Computed properties of Fr2LiTl3Cl6 (Amm2)

This crystal was modelled from FrTl2Cl3 (I4/mmm; itself a constructed crystal) by replacing 25% of the Tl by In in an ordered pattern, then replacing In by Li.

r2SCAN: meta-GGA DFT (our DFT code), gave the structure
HSE06: hybrid DFT (VASP), at the r2SCAN geometry
PBEsol: plane-wave DFT (our DFT code), relaxed for itself

Computing times, on virtual CPUs of a shared AMD EPYC server
Method | k-points | One run
r2SCAN (our DFT code) | 4×4×4 | 1.9 min on 1 CPU
PBEsol (our DFT code) | 4×4×4 | 84 s on 1 CPU
r2SCAN+rVV10 (our DFT code) | 4×4×4 | 38 s on 2 CPUs
HSE06 (VASP) | 2×2×2 | not given
HISS+SOC (our DFT code) | 2×2×2 | 3.1 min on 4 CPUs
One run is the wall time to compute the 12-atom cell from scratch, at fixed geometry with those k-points, plus any analysis of its bands, orbitals and charges, which differs between methods.

Spin-orbit coupling is left out of the properties listed below, though the crystal holds Tl.

data_Fr2LiTl3Cl6
_symmetry_space_group_name_H-M 'Amm2'
_symmetry_Int_Tables_number 38
_cell_length_a 6.481
_cell_length_b 6.641
_cell_length_c 20.817
_cell_angle_alpha 90
_cell_angle_beta 90
_cell_angle_gamma 90
loop_
_atom_site_label
_atom_site_fract_x
_atom_site_fract_y
_atom_site_fract_z
Cl1 0 0 0.5382
Cl2 0.5 0 0.9674
Cl3 0 0 0.195
Cl4 0.5 0 0.6654
Cl5 0.5 0 0.3139
Cl6 0 0 0.8367
Li1 0 0 0.3032
Tl1 0.5 0 0.8222
Tl2 0.5 0 0.1732
Tl3 0 0 0.6829
Fr1 0 0 0.0108
Fr2 0.5 0 0.4911

Fr has 6 Cl at 3.36 to 3.83 Å; Li has 5 Cl at 2.25 to 3.39 Å.

Property | r2SCAN | HSE06 | PBEsol
Band gap (eV) | 3.34 | 3.87 | 2.77
Formation energy (eV/atom) | −1.553 | n/a | −1.346
Volume per atom (Å³) | 37.33 | n/a | 35.84
Harmonic-mean electron mass (m_e) | 0.606 | n/a | 0.552
Harmonic-mean hole mass (m_e) | 0.86 | n/a | 0.73
Mean electronic permittivity | 3.01 | n/a | 3.32

In r2SCAN the gap is direct; the valence edge is mainly Cl p and Tl s; the conduction edge is mainly Tl p.

At 0 K, r2SCAN finds it unstable, with imaginary vibration at the zone centre (down to 191i cm⁻¹).